Relaxed structures from a DFT study of these cases:
- (cyclopentadienyl)trimethoxohafnium adsorbed on a full inhibitor layer of bis(dimethylamino)dimethylsilane (bound by SiMe2(NMe2)2 → SiC6H17N2* + ½ H2; 1.9 per nm²) on bare Ru(0001)
- the reaction HfCp(OMe)3 → C8H13HfO3* + H* (by C-H scission; HfCp(OMe)3 = (cyclopentadienyl)trimethoxohafnium) at a full inhibitor layer of bis(dimethylamino)dimethylsilane (bound by SiMe2(NMe2)2 → SiC6H17N2* + ½ H2; 1.9 per nm²) on bare Ru(0001)
- the reaction HfCp(OMe)3 → Hf(C5H5)(OMe)2* + OMe* (HfCp(OMe)3 = (cyclopentadienyl)trimethoxohafnium) at a full inhibitor layer of bis(dimethylamino)dimethylsilane (bound by SiMe2(NMe2)2 → SiC6H17N2* + ½ H2; 1.9 per nm²) on bare Ru(0001)
- the reaction [C6H17N2Si]* + HfCp(OMe)3 → OMe* + [C6H17N2Si]Hf(C5H5)(OMe)2* (HfCp(OMe)3 = (cyclopentadienyl)trimethoxohafnium) at a full inhibitor layer of bis(dimethylamino)dimethylsilane (bound by SiMe2(NMe2)2 → SiC6H17N2* + ½ H2; 1.9 per nm²) on bare Ru(0001)
- (cyclopentadienyl)trimethoxohafnium adsorbed on a full inhibitor layer of bis(dimethylamino)dimethylsilane (bound by SiMe2(NMe2)2 → SiC6H17N2* + ½ H2; 1.9 per nm²), less one molecule per cell, on bare Ru(0001)
- the reaction HfCp(OMe)3 → C8H13HfO3* + H* (by C-H scission; HfCp(OMe)3 = (cyclopentadienyl)trimethoxohafnium) at a full inhibitor layer of bis(dimethylamino)dimethylsilane (bound by SiMe2(NMe2)2 → SiC6H17N2* + ½ H2; 1.9 per nm²), less one molecule per cell, on bare Ru(0001)

They can include metastable forms and reference structures, such as a clean host or a free molecule. Learned potentials proposed many of the starting structures, and made any amorphous part.

A slab (C20H48HfN4O3Ru100Si2), relaxed in r2SCAN+rVV10 with the first 50 atoms held:
178
Lattice="13.485 0 0 -6.7425 11.6784 0 0 0 27.5" pbc="T T F"
Ru 0 1.557 6
Ru 2.697 1.557 6
Ru 5.394 1.557 6
Ru 8.091 1.557 6
Ru 10.788 1.557 6
Ru -1.349 3.893 6
Ru 1.348 3.893 6
Ru 4.045 3.893 6
Ru 6.742 3.893 6
Ru 9.439 3.893 6
Ru -2.697 6.229 6
Ru 0 6.229 6
Ru 2.697 6.229 6
Ru 5.394 6.229 6
Ru 8.091 6.229 6
Ru -4.046 8.564 6
Ru -1.349 8.564 6
Ru 1.348 8.564 6
Ru 4.045 8.564 6
Ru 6.742 8.564 6
Ru -5.394 10.9 6
Ru -2.697 10.9 6
Ru 0 10.9 6
Ru 2.697 10.9 6
Ru 5.394 10.9 6
Ru 1.348 0.779 8.126
Ru 4.045 0.779 8.126
Ru 6.742 0.779 8.126
Ru 9.439 0.779 8.126
Ru 12.136 0.779 8.126
Ru 0 3.114 8.126
Ru 2.697 3.114 8.126
Ru 5.394 3.114 8.126
Ru 8.091 3.114 8.126
Ru 10.788 3.114 8.126
Ru -1.349 5.45 8.126
Ru 1.348 5.45 8.126
Ru 4.045 5.45 8.126
Ru 6.742 5.45 8.126
Ru 9.439 5.45 8.126
Ru -2.697 7.786 8.126
Ru 0 7.786 8.126
Ru 2.697 7.786 8.126
Ru 5.394 7.786 8.126
Ru 8.091 7.786 8.126
Ru -4.046 10.121 8.126
Ru -1.349 10.121 8.126
Ru 1.348 10.121 8.126
Ru 4.045 10.121 8.126
Ru 6.742 10.121 8.126
Ru 5.385 1.56 10.233
Ru 8.082 1.555 10.232
Ru 10.808 1.565 10.245
Ru -0.008 6.229 10.229
Ru 5.409 6.229 10.229
Ru 1.338 8.578 10.225
Ru 2.695 10.903 10.241
Ru -0.005 1.56 10.272
Ru 2.69 1.561 10.26
Ru -1.342 3.875 10.262
Ru 1.338 3.879 10.265
Ru 4.063 3.893 10.25
Ru 6.728 3.909 10.281
Ru 9.448 3.897 10.258
Ru -2.702 6.224 10.255
Ru 2.706 6.224 10.252
Ru 8.083 6.223 10.266
Ru -4.046 8.557 10.256
Ru -1.341 8.577 10.257
Ru 4.047 8.571 10.252
Ru 6.749 8.561 10.26
Ru -5.394 10.9 10.253
Ru -2.697 10.901 10.252
Ru -0.01 10.9 10.251
Ru 5.394 10.899 10.251
Ru 1.382 0.762 12.285
Ru 4.017 0.776 12.28
Ru 6.749 0.781 12.27
Ru 9.425 0.787 12.261
Ru 2.719 3.122 12.309
Ru 8.1 3.137 12.274
Ru 10.742 3.101 12.338
Ru 4.014 5.426 12.287
Ru 9.419 5.446 12.288
Ru -1.351 5.453 12.282
Ru 1.327 5.484 12.263
Ru 0.017 7.745 12.282
Ru -2.682 7.754 12.328
Ru 2.685 7.782 12.274
Ru 5.402 7.801 12.289
Ru 8.085 7.802 12.291
Ru -4.075 10.133 12.295
Ru 4.065 10.097 12.273
Ru 6.758 10.09 12.286
Ru 12.145 0.723 12.371
Ru 0.003 3.109 12.415
Ru 5.426 3.051 12.371
Ru 6.729 5.488 12.402
Ru -1.388 10.149 12.374
Ru 1.383 10.082 12.413
H 8.069 0.04 13.311
H 2.935 3.656 14.235
C 3.333 4.715 14.166
C 10.346 2.892 14.444
H 4.626 7.187 14.386
H 2.466 7.474 14.409
O -2.411 7.607 14.398
C 1.581 9.568 14.404
H -3.656 9.737 14.548
N 12.111 0.502 14.633
H 7.623 3.441 14.575
H -1.441 4.932 14.598
O -1.603 10.144 14.615
H 4.297 10.353 14.622
H 9.514 2.215 14.667
N 5.577 2.935 14.669
H 2.578 5.325 14.683
H 9.758 6.066 14.743
H 10.015 0.111 14.79
H 0.741 0.299 14.762
H 5.199 0.879 14.821
H 7.276 1.719 14.817
N -0.209 3.199 14.784
H 6.225 7.876 14.787
H 6.58 10.469 14.795
H 10.1 3.852 14.913
H 0.268 5.254 14.943
N 6.133 5.772 14.899
C 1.995 8.305 14.947
H 3.753 1.889 14.969
H -4.358 7.695 15.014
Hf -0.512 8.412 14.966
H 1.546 2.048 15.084
C 6.969 2.731 15.093
Si 4.89 4.515 15.13
C -3.463 7.067 15.132
C 5.499 7.098 15.051
C 4.226 11.353 15.084
C 6.577 11.511 15.149
C 4.806 1.812 15.239
Si 11.85 2.189 15.181
C -0.567 4.587 15.166
C -2.897 10.253 15.17
H -3.195 11.301 15.25
C 1.058 10.283 15.517
H 0.601 11.26 15.461
C 0.974 2.821 15.594
H 7.976 4.987 15.642
H 1.612 3.692 15.722
C 7.238 5.745 15.882
H 7.731 6.712 15.864
H 5.153 7.283 16.079
H 7.09 2.855 16.18
H -0.803 4.674 16.233
H -3.189 6.979 16.19
H -2.932 9.793 16.168
H 4.243 11.212 16.173
H 6.592 11.504 16.249
H 4.907 1.777 16.334
C 1.717 8.253 16.327
O -0.991 7.254 16.515
H 0.691 2.473 16.594
C 1.099 9.475 16.678
H 6.871 5.582 16.903
C 4.504 4.453 16.975
H 1.894 7.413 16.984
C 11.699 2.103 17.063
H 3.628 3.823 17.149
H 10.702 1.724 17.304
H 4.259 5.451 17.35
H -1.712 3.098 17.509
H 12.422 1.46 17.571
H 5.316 4.061 17.593
H 0.746 9.75 17.663
H 0.091 6.069 17.814
C -0.655 6.879 17.807
H -1.542 6.509 18.341
H -0.238 7.71 18.392

A slab (C12H34N4Ru100Si2), relaxed in r2SCAN+rVV10 with the first 50 atoms held:
152
Lattice="13.485 0 0 -6.7425 11.6784 0 0 0 25" pbc="T T F"
Ru 0 1.557 6
Ru 2.697 1.557 6
Ru 5.394 1.557 6
Ru 8.091 1.557 6
Ru 10.788 1.557 6
Ru -1.349 3.893 6
Ru 1.348 3.893 6
Ru 4.045 3.893 6
Ru 6.742 3.893 6
Ru 9.439 3.893 6
Ru -2.697 6.229 6
Ru 0 6.229 6
Ru 2.697 6.229 6
Ru 5.394 6.229 6
Ru 8.091 6.229 6
Ru -4.046 8.564 6
Ru -1.349 8.564 6
Ru 1.348 8.564 6
Ru 4.045 8.564 6
Ru 6.742 8.564 6
Ru -5.394 10.9 6
Ru -2.697 10.9 6
Ru 0 10.9 6
Ru 2.697 10.9 6
Ru 5.394 10.9 6
Ru 1.348 0.779 8.126
Ru 4.045 0.779 8.126
Ru 6.742 0.779 8.126
Ru 9.439 0.779 8.126
Ru 12.136 0.779 8.126
Ru 0 3.114 8.126
Ru 2.697 3.114 8.126
Ru 5.394 3.114 8.126
Ru 8.091 3.114 8.126
Ru 10.788 3.114 8.126
Ru -1.349 5.45 8.126
Ru 1.348 5.45 8.126
Ru 4.045 5.45 8.126
Ru 6.742 5.45 8.126
Ru 9.439 5.45 8.126
Ru -2.697 7.786 8.126
Ru 0 7.786 8.126
Ru 2.697 7.786 8.126
Ru 5.394 7.786 8.126
Ru 8.091 7.786 8.126
Ru -4.046 10.121 8.126
Ru -1.349 10.121 8.126
Ru 1.348 10.121 8.126
Ru 4.045 10.121 8.126
Ru 6.742 10.121 8.126
Ru 2.691 1.556 10.249
Ru 8.087 1.556 10.238
Ru -4.043 8.566 10.25
Ru -1.348 8.569 10.24
Ru 1.346 8.564 10.249
Ru 6.746 8.569 10.247
Ru -5.395 10.904 10.241
Ru 2.695 10.899 10.245
Ru 5.394 10.905 10.247
Ru -0.01 1.561 10.273
Ru 5.394 1.56 10.251
Ru 10.801 1.559 10.252
Ru -1.342 3.884 10.254
Ru 1.343 3.887 10.256
Ru 4.056 3.89 10.26
Ru 6.73 3.901 10.276
Ru 9.445 3.893 10.25
Ru -2.697 6.229 10.257
Ru -0.003 6.231 10.254
Ru 2.702 6.224 10.255
Ru 5.4 6.22 10.251
Ru 8.089 6.228 10.258
Ru 4.042 8.567 10.255
Ru -2.694 10.902 10.252
Ru -0.004 10.898 10.252
Ru 6.756 0.735 12.286
Ru 1.389 0.766 12.287
Ru 4.032 0.752 12.294
Ru 9.401 0.756 12.266
Ru 2.684 3.088 12.276
Ru 8.101 3.115 12.27
Ru 10.742 3.117 12.343
Ru -1.361 5.486 12.292
Ru 1.342 5.483 12.277
Ru 4.013 5.459 12.341
Ru 9.449 5.477 12.288
Ru -2.692 7.793 12.304
Ru -0.001 7.793 12.299
Ru 2.663 7.804 12.296
Ru 5.385 7.822 12.277
Ru 8.136 7.823 12.283
Ru -4.047 10.128 12.303
Ru -1.35 10.117 12.304
Ru 1.344 10.119 12.305
Ru 4.026 10.089 12.286
Ru 6.76 10.101 12.283
Ru 12.127 0.732 12.379
Ru 0.014 3.127 12.405
Ru 5.397 3.083 12.38
Ru 6.77 5.49 12.385
C 10.432 3.052 14.472
C 3.806 5.494 14.483
H 5.504 7.525 14.499
N 12.063 0.575 14.645
H 7.618 2.811 14.603
N 5.516 3.029 14.65
H -1.301 5.074 14.594
N -0.148 3.273 14.709
N 6.715 5.759 14.668
H 7.255 7.802 14.704
H 4.117 10.511 14.696
H 0.669 0.191 14.79
H 9.938 0.34 14.78
H 4.478 1.203 14.83
H 6.718 1.311 14.83
H 9.551 2.478 14.776
H 2.917 4.953 14.81
H 0.446 5.301 14.799
H 6.381 10.45 14.83
H 3.459 2.639 14.894
H 10.314 4.062 14.876
H 8.774 6.104 14.919
H 3.674 6.518 14.853
C 6.413 7.169 15.007
H 1.422 1.903 15.087
C 6.753 2.374 15.104
C -0.406 4.681 15.096
C 4.114 11.529 15.116
C 4.409 2.228 15.215
Si 11.915 2.287 15.178
H 1.85 3.605 15.177
H 8.287 4.435 15.216
Si 5.316 4.748 15.171
C 6.467 11.489 15.176
C 1.079 2.878 15.419
C 7.993 5.467 15.352
H 6.26 7.296 16.09
H 6.883 2.452 16.193
H -0.547 4.781 16.182
H 4.108 11.447 16.211
H 4.46 2.195 16.312
H 6.477 11.49 16.275
H 7.917 5.683 16.426
H 0.936 2.882 16.508
C 11.876 2.239 17.064
C 5.341 4.714 17.057
H 10.915 1.832 17.389
H 4.422 4.256 17.431
H 5.358 5.734 17.45
H -0.823 1.645 17.536
H -1.547 3.25 17.473
H 6.184 4.178 17.499
